Relaxed structures: CoAl(110) on S-ended Ti2SC(0001) (211 MAX structure)

The metal film is strained to fit the substrate, and the learned potential PET-MAD placed it. DFT then relaxed the substrate's upper half and the film's two nearest planes, with the rest of the film rigid.

The interface (16 Al, 10 C, 16 Co, 10 S and 20 Ti atoms), relaxed in r2SCAN+rVV10:
72
Lattice="4.7932 -2.7673 0 1.5977 8.302 0 0 0 28.5418" pbc="T T F"
Ti 3.195 -1.845 5.5
Ti 1.597 0.923 5.5
Ti 4.793 0.923 5.5
Ti 3.195 3.69 5.5
Ti 1.597 6.457 5.5
C 0 0 6.503
C 3.195 0 6.503
C 1.598 2.768 6.503
C 4.793 2.768 6.503
C 3.195 5.535 6.503
Ti 1.598 -0.922 7.686
Ti 4.793 -0.922 7.686
Ti 3.196 1.845 7.686
Ti 1.598 4.612 7.686
Ti 4.793 4.612 7.686
S 3.195 -1.845 9.363
S 1.598 0.922 9.363
S 4.793 0.922 9.363
S 3.196 3.69 9.363
S 1.598 6.457 9.363
Ti 1.597 -0.922 11.064
Ti 4.799 -0.922 11.067
Ti 3.195 1.846 11.064
Ti 1.596 4.612 11.064
Ti 4.796 4.607 11.068
C 0.011 -0.006 12.167
C 3.194 0 12.168
C 1.602 2.771 12.176
C 4.792 2.761 12.176
C 3.194 5.536 12.169
Ti 3.194 -1.843 13.298
Ti 1.616 0.921 13.339
Ti 4.778 0.932 13.316
Ti 3.179 3.699 13.316
Ti 1.609 6.442 13.339
S 1.623 -0.936 14.889
S 3.248 1.909 14.933
S 1.569 4.535 14.933
S 4.768 -0.996 14.985
S 4.845 4.673 14.986
Co 4.044 -2.332 16.888
Co 1.653 -0.95 17.033
Al 3.85 0.11 16.988
Al 1.478 1.473 16.956
Al 5.857 3.524 16.957
Al 3.43 4.918 16.989
Co 3.633 2.464 17.066
Co 1.283 3.929 17.067
Al 2.863 -1.649 18.969
Co 5.053 -0.608 18.969
Al 0.447 -0.254 18.965
Co 2.643 0.762 19.009
Al 4.853 1.815 19.001
Al 2.456 3.197 19.001
Co 4.654 4.236 18.97
Co 2.262 5.637 19.01
Co 4.054 -2.336 20.986
Co 1.657 -0.952 20.986
Al 3.854 0.085 20.986
Al 1.457 1.469 20.986
Co 3.654 2.507 20.986
Al 5.851 3.544 20.986
Co 1.258 3.89 20.986
Al 3.455 4.928 20.986
Al 2.855 -1.644 22.979
Co 5.052 -0.607 22.979
Al 0.459 -0.261 22.979
Co 2.656 0.777 22.979
Al 4.852 1.815 22.979
Al 2.456 3.199 22.979
Co 4.653 4.236 22.979
Co 2.256 5.62 22.979

The substrate's slab alone (10 C, 10 S and 20 Ti atoms), relaxed in r2SCAN+rVV10:
40
Lattice="4.7932 -2.7673 0 1.5977 8.302 0 0 0 28.5418" pbc="T T F"
Ti 3.195 -1.845 5.5
Ti 1.597 0.923 5.5
Ti 4.793 0.923 5.5
Ti 3.195 3.69 5.5
Ti 1.597 6.457 5.5
C 0 0 6.503
C 3.195 0 6.503
C 1.598 2.768 6.503
C 4.793 2.768 6.503
C 3.195 5.535 6.503
Ti 1.598 -0.922 7.686
Ti 4.793 -0.922 7.686
Ti 3.196 1.845 7.686
Ti 1.598 4.612 7.686
Ti 4.793 4.612 7.686
S 3.195 -1.845 9.363
S 1.598 0.922 9.363
S 4.793 0.922 9.363
S 3.196 3.69 9.363
S 1.598 6.457 9.363
Ti 1.598 -0.922 11.053
Ti 4.793 -0.923 11.053
Ti 3.195 1.845 11.053
Ti 1.598 4.612 11.053
Ti 4.793 4.612 11.053
C 0 0 12.146
C 3.195 0 12.146
C 1.597 2.767 12.146
C 4.793 2.767 12.146
C 3.195 5.534 12.146
Ti 3.194 -1.845 13.4
Ti 1.597 0.922 13.4
Ti 4.792 0.922 13.4
Ti 3.195 3.69 13.4
Ti 1.597 6.457 13.4
S 1.597 -0.922 14.904
S 4.793 -0.923 14.904
S 3.195 1.845 14.904
S 1.597 4.612 14.904
S 4.793 4.612 14.904

The strained film alone (16 Al and 16 Co atoms), relaxed in r2SCAN+rVV10:
32
Lattice="4.7932 -2.7673 0 1.5977 8.302 0 0 0 28.5418" pbc="T T F"
Al 4.914 -0.505 17.056
Al 2.517 0.879 17.056
Al 4.514 4.338 17.056
Al 2.118 5.721 17.056
Co 2.717 -1.543 17.232
Co 0.32 -0.159 17.232
Co 4.714 1.916 17.232
Co 2.318 3.3 17.232
Al 3.915 -2.235 19.148
Al 1.519 -0.851 19.148
Al 3.516 2.608 19.148
Al 1.119 3.992 19.148
Co 3.715 0.187 19.173
Co 1.319 1.57 19.173
Co 5.713 3.646 19.173
Co 3.316 5.03 19.173
Co 2.717 -1.543 21.156
Al 4.913 -0.505 21.156
Co 0.32 -0.159 21.156
Al 2.517 0.878 21.156
Co 4.714 1.916 21.156
Co 2.317 3.3 21.156
Al 4.514 4.337 21.156
Al 2.117 5.721 21.156
Al 3.915 -2.235 23.148
Al 1.518 -0.851 23.148
Co 3.715 0.186 23.148
Co 1.319 1.57 23.148
Al 3.515 2.608 23.148
Co 5.712 3.646 23.148
Al 1.119 3.992 23.148
Co 3.316 5.029 23.148
